Relaxed surfaces of LiMg2La (P4/nmm)

Miller indices refer to the conventional cell with roughly a = 5.3 Å, c = 7.5 Å. A slab's termination, or an adsorbate's site, needn't be the most stable one. Unless it was free, the lattice is the bulk crystal's, which may come from another functional.

A (001) slab (4 La, 4 Li and 8 Mg atoms), relaxed in r2SCAN with the first 8 atoms held:
16
Lattice="5.2413 0 0 0 5.2413 0 0 0 28.7866" pbc="T T F"
Mg 3.931 1.31 11.565
Mg 1.31 3.931 11.565
Mg 3.931 3.931 13.427
La 1.31 1.31 13.478
Li 3.931 1.31 15.309
Li 1.31 3.931 15.309
La 3.931 3.931 17.14
Mg 1.31 1.31 17.191
Li 3.931 1.31 7.522
Li 1.31 3.931 7.522
Mg 1.31 1.31 9.685
La 3.931 3.931 9.753
Mg 3.931 1.31 19.059
Mg 1.31 3.931 19.059
Mg 3.931 3.931 20.75
La 1.31 1.31 21.024

A (001) slab (8 La, 8 Li and 16 Mg atoms), relaxed in r2SCAN:
32
Lattice="5.2413 0 0 0 10.4825 0 0 0 30.6181" pbc="T T F"
Li 1.31 6.399 7.595
Li 3.931 4.147 7.694
La 3.931 1.142 9.586
Mg 1.31 3.954 9.689
La 3.931 6.668 9.766
Mg 1.31 9.094 9.879
Mg 1.31 1.301 11.528
Mg 3.931 3.875 11.465
Mg 1.31 6.536 11.628
Mg 3.931 9.204 11.679
Mg 3.931 1.33 13.418
La 1.31 3.91 13.443
Mg 3.931 6.521 13.43
La 1.31 9.184 13.516
Li 1.31 1.333 15.312
Li 3.931 3.908 15.306
Li 1.31 6.52 15.303
Li 3.931 9.204 15.315
La 3.931 6.539 17.102
La 3.931 1.331 17.175
Mg 1.31 3.912 17.2
Mg 1.31 9.203 17.188
Mg 1.31 6.52 18.939
Mg 3.931 9.188 18.99
Mg 3.931 3.94 19.09
Mg 1.31 1.366 19.153
Mg 3.931 6.63 20.739
Mg 3.931 1.287 20.93
La 1.31 9.056 20.852
La 1.31 4.099 21.032
Li 1.31 1.094 22.924
Li 3.931 9.325 23.023

A (100) slab (6 La, 6 Li and 12 Mg atoms), relaxed in r2SCAN:
24
Lattice="5.2413 0 0 0 7.489 0 0 0 28.7431" pbc="T T F"
Mg 1.31 3.858 7.745
Li 1.31 7.322 7.676
La 3.931 1.888 7.841
Mg 3.931 5.616 8.15
Li 3.931 0.095 10.446
Mg 1.31 1.869 10.368
La 1.31 5.673 10.405
Mg 3.931 3.674 10.522
Li 1.31 0.023 13.027
Mg 1.31 3.72 13.032
Mg 3.931 5.612 13.042
La 3.931 1.807 13.115
La 1.31 5.682 15.628
Mg 1.31 1.877 15.701
Mg 3.931 3.769 15.711
Li 3.931 7.466 15.716
Mg 1.31 3.815 18.221
La 3.931 1.816 18.338
Li 1.31 7.394 18.298
Mg 3.931 5.62 18.376
Mg 1.31 1.873 20.594
La 1.31 5.601 20.902
Mg 3.931 3.631 20.998
Li 3.931 0.167 21.067

A (110) slab (6 La, 6 Li and 12 Mg atoms), relaxed in r2SCAN with the first 8 atoms held:
24
Lattice="7.4123 0 0 0 7.489 0 0 0 24.9053" pbc="T T F"
La 0 1.831 11.526
Mg 3.706 1.882 11.526
Mg 0 5.607 11.526
La 3.706 5.658 11.526
Li 1.853 0 13.379
Li 5.559 0 13.379
Mg 1.853 3.745 13.379
Mg 5.559 3.745 13.379
La 3.706 1.852 7.759
La 0 5.637 7.759
Mg 0 1.874 8.031
Mg 3.706 5.615 8.031
Li 1.853 0 9.664
Li 5.559 0 9.664
Mg 1.853 3.745 9.67
Mg 5.559 3.745 9.67
La 3.706 1.797 15.127
La 0 5.692 15.127
Mg 0 1.833 15.205
Mg 3.706 5.656 15.205
Mg 1.853 3.745 17.137
Mg 5.559 3.745 17.137
Li 1.853 0 17.419
Li 5.559 0 17.419

A (112) slab (8 La, 8 Li and 16 Mg atoms), relaxed in r2SCAN:
32
Lattice="7.4123 0 0 0 10.5369 0 0 0 23.5997" pbc="T T F"
Li 2.174 7.961 7.442
Li 5.238 7.961 7.442
Mg 1.754 2.68 7.811
Mg 5.658 2.68 7.811
La 0 5.431 7.983
La 0 10.462 7.981
Mg 3.706 5.244 8.136
Mg 3.706 0.121 8.171
La 3.706 7.94 10.216
La 3.706 2.721 10.41
Mg 0 7.939 10.406
Mg 0 2.711 10.54
Li 1.804 5.322 10.567
Li 5.608 5.322 10.567
Mg 1.807 0.076 10.663
Mg 5.605 0.076 10.663
Mg 1.899 7.962 12.937
Mg 5.514 7.962 12.937
Li 1.902 2.716 13.032
Li 5.511 2.716 13.032
Mg 3.706 5.328 13.06
Mg 3.706 0.1 13.193
La 0 5.318 13.19
La 0 0.098 13.384
Mg 0 7.917 15.429
Mg 0 2.794 15.463
La 3.706 2.607 15.616
La 3.706 8.114 15.619
Mg 1.952 5.358 15.789
Mg 5.46 5.358 15.789
Li 1.532 0.077 16.158
Li 5.881 0.077 16.158
